Relaxed surfaces of WRu7 (P-6m2)

Miller indices refer to the conventional cell with roughly a = 5.5 Å, c = 4.3 Å. A slab's termination, or an adsorbate's site, needn't be the most stable one. Unless it was free, the lattice is the bulk crystal's, which may come from another functional.

A (0001) slab (14 Ru and 2 W atoms), relaxed in RPBE with the first 8 atoms held:
16
Lattice="5.5006 0 0 -2.7503 4.7637 0 0 0 21.263" pbc="T T F"
Ru -1.369 2.386 6.178
Ru 1.369 2.386 6.178
Ru 0 4.756 6.178
W 0 0 6.261
Ru 1.394 0.805 8.294
Ru 4.107 0.805 8.294
Ru 0 3.176 8.294
Ru 2.75 3.154 8.294
W 0 0 10.535
Ru -1.349 2.397 10.517
Ru 1.349 2.397 10.517
Ru 0 4.733 10.517
Ru 1.359 0.785 12.587
Ru 4.142 0.785 12.587
Ru 0 3.176 12.579
Ru 2.75 3.194 12.587

A (0001) slab (14 Ru and 2 W atoms), relaxed in RPBE with the first 8 atoms held:
16
Lattice="5.5006 0 0 -2.7503 4.7637 0 0 0 21.263" pbc="T T F"
Ru 1.357 0.783 6.224
Ru 4.144 0.783 6.224
Ru 0 3.176 6.227
Ru 2.75 3.197 6.224
W 0 0 8.294
Ru -1.348 2.398 8.294
Ru 1.348 2.398 8.294
Ru 0 4.732 8.294
Ru 1.375 0.794 10.52
Ru 4.125 0.794 10.52
Ru 0 3.176 10.533
Ru 2.75 3.176 10.52
W 0 0 12.556
Ru -1.369 2.386 12.625
Ru 1.369 2.386 12.625
Ru 0 4.756 12.625

A (0001) slab with H added as an adsorbate (1 H, 14 Ru and 2 W atoms), relaxed in RPBE with the first 8 atoms held:
17
Lattice="5.5006 0 0 -2.7503 4.7637 0 0 0 21.263" pbc="T T F"
Ru 1.357 0.783 6.224
Ru 4.144 0.783 6.224
Ru 0 3.176 6.227
Ru 2.75 3.197 6.224
W 0 0 8.294
Ru -1.348 2.398 8.294
Ru 1.348 2.398 8.294
Ru 0 4.732 8.294
Ru 1.389 0.802 10.479
Ru 4.113 0.795 10.513
Ru 0.007 3.18 10.532
Ru 2.745 3.164 10.513
W 0.015 0.008 12.548
Ru -1.363 2.389 12.604
Ru 1.358 2.378 12.637
Ru -0.012 4.751 12.637
H 1.287 3.919 13.718

A (0001) slab with H added as an adsorbate (1 H, 14 Ru and 2 W atoms), relaxed in RPBE with the first 8 atoms held:
17
Lattice="5.5006 0 0 -2.7503 4.7637 0 0 0 21.263" pbc="T T F"
Ru 1.357 0.783 6.224
Ru 4.144 0.783 6.224
Ru 0 3.176 6.227
Ru 2.75 3.197 6.224
W 0 0 8.294
Ru -1.348 2.398 8.294
Ru 1.348 2.398 8.294
Ru 0 4.732 8.294
Ru 1.382 0.799 10.501
Ru 4.118 0.799 10.501
Ru 0 3.177 10.518
Ru 2.75 3.16 10.495
W 0 0.034 12.55
Ru -1.332 2.371 12.635
Ru 1.332 2.371 12.635
Ru 0 4.754 12.609
H 2.75 3.055 13.666

A (0001) slab with H added as an adsorbate (1 H, 14 Ru and 2 W atoms), relaxed in RPBE with the first 8 atoms held:
17
Lattice="5.5006 0 0 -2.7503 4.7637 0 0 0 21.263" pbc="T T F"
Ru -1.369 2.386 6.178
Ru 1.369 2.386 6.178
Ru 0 4.756 6.178
W 0 0 6.261
Ru 1.394 0.805 8.294
Ru 4.107 0.805 8.294
Ru 0 3.176 8.294
Ru 2.75 3.154 8.294
W 0 0 10.525
Ru -1.35 2.396 10.507
Ru 1.35 2.396 10.507
Ru 0 4.735 10.507
Ru 1.372 0.792 12.575
Ru 4.129 0.792 12.575
Ru 0 3.176 12.599
Ru 2.75 3.18 12.575
H 0 3.176 14.249

A (0001) slab with CO added as an adsorbate (1 C, 1 O, 14 Ru and 2 W atoms), relaxed in RPBE with the first 8 atoms held:
18
Lattice="5.5006 0 0 -2.7503 4.7637 0 0 0 21.263" pbc="T T F"
Ru 1.357 0.783 6.224
Ru 4.144 0.783 6.224
Ru 0 3.176 6.227
Ru 2.75 3.197 6.224
W 0 0 8.294
Ru -1.348 2.398 8.294
Ru 1.348 2.398 8.294
Ru 0 4.732 8.294
Ru 1.386 0.796 10.501
Ru 4.122 0.796 10.498
Ru 0.02 3.184 10.527
Ru 2.755 3.167 10.5
W -2.745 4.761 12.522
Ru 1.384 2.39 12.605
Ru 0.02 4.757 12.604
Ru -1.351 2.389 12.787
C -1.328 2.396 14.68
O -1.308 2.391 15.845

A (0001) slab with CO added as an adsorbate (1 C, 1 O, 14 Ru and 2 W atoms), relaxed in RPBE with the first 8 atoms held:
18
Lattice="5.5006 0 0 -2.7503 4.7637 0 0 0 21.263" pbc="T T F"
Ru 1.357 0.783 6.224
Ru 4.144 0.783 6.224
Ru 0 3.176 6.227
Ru 2.75 3.197 6.224
W 0 0 8.294
Ru -1.348 2.398 8.294
Ru 1.348 2.398 8.294
Ru 0 4.732 8.294
Ru 1.386 0.799 10.49
Ru 4.113 0.799 10.489
Ru -0.001 3.175 10.532
Ru 2.75 3.162 10.489
W 2.749 4.761 12.506
Ru -1.372 2.383 12.663
Ru 1.369 2.382 12.663
Ru -0.002 4.755 12.664
C -0.001 3.174 14.093
O -0.001 3.176 15.29

A (0001) slab with CO added as an adsorbate (1 C, 1 O, 14 Ru and 2 W atoms), relaxed in RPBE with the first 8 atoms held:
18
Lattice="5.5006 0 0 -2.7503 4.7637 0 0 0 21.263" pbc="T T F"
Ru -1.369 2.386 6.178
Ru 1.369 2.386 6.178
Ru 0 4.756 6.178
W 0 0 6.261
Ru 1.394 0.805 8.294
Ru 4.107 0.805 8.294
Ru 0 3.176 8.294
Ru 2.75 3.154 8.294
Ru -1.363 2.387 10.493
Ru 1.366 2.387 10.493
W -2.749 4.763 10.524
Ru 0.002 4.751 10.493
Ru 1.372 0.79 12.569
Ru 4.133 0.79 12.569
Ru 2.752 3.18 12.569
Ru 0.003 3.175 12.706
C 0.002 3.176 14.602
O 0.001 3.177 15.767
